Relaxed surfaces of Ba2Ga3Sn (P3m1)

Miller indices refer to the conventional cell with roughly a = 4.5 Å, c = 10.4 Å. A slab's termination, or an adsorbate's site, needn't be the most stable one. Unless it was free, the lattice is the bulk crystal's, which may come from another functional.

A (10-12) slab (10 Ba, 15 Ga and 5 Sn atoms), relaxed in r2SCAN with the first 9 atoms held:
30
Lattice="4.5098 0 0 0 12.9863 0 0 0 29.6957" pbc="T T F"
Ga 0 6.705 12.289
Sn 2.255 0.406 12.435
Ga 2.255 11.328 14.14
Ga 0 5.197 14.413
Ba 2.255 7.96 14.864
Ba 0 1.602 14.965
Ga 2.255 4.356 15.409
Sn 0 11.043 15.556
Ga 0 8.979 17.26
Ga 2.255 3.884 8.344
Ba 0 6.465 8.586
Ga 0 10.059 8.571
Ba 2.255 12.757 8.577
Sn 0 2.612 9.056
Ga 2.255 9.13 9.269
Ga 0 0.689 10.999
Ga 2.255 7.501 11.288
Ba 2.255 3.953 11.807
Ba 0 10.321 11.867
Ga 2.255 2.836 17.519
Ba 0 5.602 18.006
Ba 2.255 12.175 17.999
Ga 0 2.044 18.535
Sn 2.255 8.646 18.676
Ga 0 0.432 20.586
Ga 2.255 6.739 20.582
Ba 2.255 3.142 21.251
Ba 0 9.727 21.27
Ga 2.255 12.486 21.28
Sn 0 5.931 21.74

A (01-12) slab (10 Ba, 15 Ga and 5 Sn atoms), relaxed in r2SCAN with the first 8 atoms held:
30
Lattice="4.5098 0 0 0 12.9863 0 0 0 29.3647" pbc="T T F"
Ga 2.255 3.899 12.104
Ga 2.255 5.524 14.14
Ga 0 11.654 14.413
Ba 0 2.711 14.628
Ba 2.255 9.07 14.729
Sn 2.255 12.936 15.078
Ga 0 6.248 15.225
Ga 0 7.873 17.26
Ga 0 6.698 8.123
Ga 2.255 0.572 8.317
Ba 2.255 4.162 8.329
Ba 0 10.819 8.379
Sn 2.255 8.021 8.815
Ga 0 1.477 9.039
Ga 0 3.197 11.018
Ga 2.255 9.373 11.168
Ba 2.255 0.335 11.602
Ba 0 6.702 11.605
Sn 0 10.552 11.97
Ga 2.255 1.07 17.488
Ba 2.255 5.074 17.781
Ba 0 11.437 17.764
Sn 0 2.232 18.289
Ga 2.255 8.6 18.333
Ga 2.255 10.222 20.37
Ga 0 3.835 20.451
Ba 2.255 0.929 20.999
Ba 0 7.514 21.025
Ga 0 11.143 21.054
Sn 2.255 4.724 21.521

A (0001) slab (8 Ba, 12 Ga and 4 Sn atoms), relaxed in r2SCAN with the first 14 atoms held:
24
Lattice="4.5098 0 0 0 7.8113 0 0 0 36.5487" pbc="T T F"
Ba 0 0 12.919
Ba 2.255 3.906 12.919
Ga 0 2.604 15.173
Ga 2.255 6.509 15.173
Sn 2.255 1.302 15.797
Sn 0 5.208 15.797
Ba 0 0 18.274
Ba 2.255 3.906 18.274
Ga 2.255 1.302 20.741
Ga 0 5.208 20.741
Ga 0 2.604 20.814
Ga 2.255 6.509 20.814
Ba 0 0 23.293
Ba 2.255 3.906 23.293
Ba 0 0.002 8.328
Ga 2.255 1.367 10.366
Ga 0 2.639 10.426
Ga 0 5.171 10.393
Ga 2.255 6.451 10.422
Ga 2.255 6.508 25.437
Ga 0 2.593 25.646
Sn 2.255 1.242 26.214
Sn 0 5.277 26.193
Ba 2.255 3.933 28.268

A (10-13) slab (10 Ba, 15 Ga and 5 Sn atoms), relaxed in r2SCAN with the first 12 atoms held:
30
Lattice="4.5098 0 0 2.2549 15.6497 0 0 0 28.5698" pbc="T T F"
Sn 4.51 1.637 12.774
Ba 4.51 5.228 12.903
Ga 4.51 8.862 13.078
Ga 2.255 7.838 13.886
Ga 2.255 14.923 14.033
Ba 2.255 11.479 14.071
Sn 4.51 14.362 15.363
Ba 2.255 2.304 15.492
Ga 2.255 5.937 15.667
Ga 4.51 4.914 16.475
Ga 4.51 11.999 16.622
Ba 4.51 8.555 16.66
Ga 4.51 14.634 8.349
Ga 2.255 13.704 8.834
Ba 4.51 1.759 8.887
Ga 4.51 5.806 9.473
Sn 2.255 4.426 9.905
Ba 2.255 8.281 10.152
Ga 2.255 11.803 10.597
Ga 4.51 10.778 11.343
Ga 2.255 2.135 11.394
Ba 4.51 14.372 11.631
Sn 2.255 11.487 18.05
Ba 2.255 15.044 18.072
Ga 4.51 2.969 18.189
Ga 2.255 1.901 18.769
Ba 2.255 5.429 19.322
Ga 2.255 9.058 19.404
Sn 4.51 7.992 20.387
Ba 4.51 11.465 20.596
